Relaxed structures from a DFT study of the gas-phase reaction Ru(chd)(CO)2 + SiH3NHSiH3 → RuH(N(SiH3)2)(chd)(CO)2; second reactant: a molecular model of an imide bridge, surface modeled: silicon nitride, chd: 1,3-cyclohexadiene

They can include metastable forms and fragments. Learned potentials proposed many of the starting structures.

A free molecule (8 C, 15 H, 1 N, 2 O, 1 Ru and 2 Si atoms, singlet), relaxed in ωB97X-D3(BJ):
29
pbc="F F F"
Ru 1.204 -0.263 0.972
C -0.228 1.69 0.93
H 0.367 2.313 1.602
C -0.511 2.224 -0.416
H 0.071 3.084 -0.759
C -1.46 1.684 -1.19
H -1.651 2.109 -2.181
C -2.27 0.48 -0.796
H -3.329 0.665 -1.04
H -1.956 -0.347 -1.451
C -2.139 0.061 0.682
H -2.126 -1.035 0.766
H -3.031 0.394 1.243
C -0.969 0.65 1.438
H -0.975 0.48 2.517
C 2.474 -1.647 1.011
O 3.226 -2.501 1.077
C 1.786 0.333 2.662
O 2.131 0.692 3.692
H 0.294 -1.358 1.68
Si 0.08 -2.368 -1.362
H -0.165 -2.539 -2.825
H -1.196 -2.692 -0.661
H 1.064 -3.417 -0.956
N 0.575 -0.79 -1.009
Si 1.832 0.203 -1.443
H 2.216 0.908 -0.03
H 1.567 1.394 -2.283
H 3.119 -0.408 -1.873

The reactants' complex (8 C, 15 H, 1 N, 2 O, 1 Ru and 2 Si atoms, singlet), relaxed in ωB97X-D3(BJ):
29
pbc="F F F"
Ru 0.065 0.125 -0.308
C 1.379 1.598 0.553
H 2.459 1.431 0.536
C 0.561 1.032 1.583
H 0.999 0.459 2.406
C -0.848 1.185 1.383
H -1.49 0.615 2.063
C -1.4 2.528 0.928
H -2.435 2.391 0.576
H -1.46 3.209 1.796
C -0.524 3.136 -0.182
H -0.145 4.129 0.117
H -1.111 3.298 -1.099
C 0.66 2.235 -0.503
H 1.246 2.529 -1.38
C 1.262 -0.533 -1.639
O 2.009 -0.867 -2.438
C -1.483 0.317 -1.463
O -2.414 0.431 -2.11
Si 0.889 -1.78 0.901
H 0.232 -1.929 2.234
H 2.328 -1.522 1.225
H -0.721 -1.262 0.094
N 0.861 -3.262 0.004
H 1.557 -3.954 0.243
Si -0.347 -3.758 -1.121
H -0.079 -5.178 -1.472
H -1.72 -3.654 -0.556
H -0.328 -2.948 -2.369
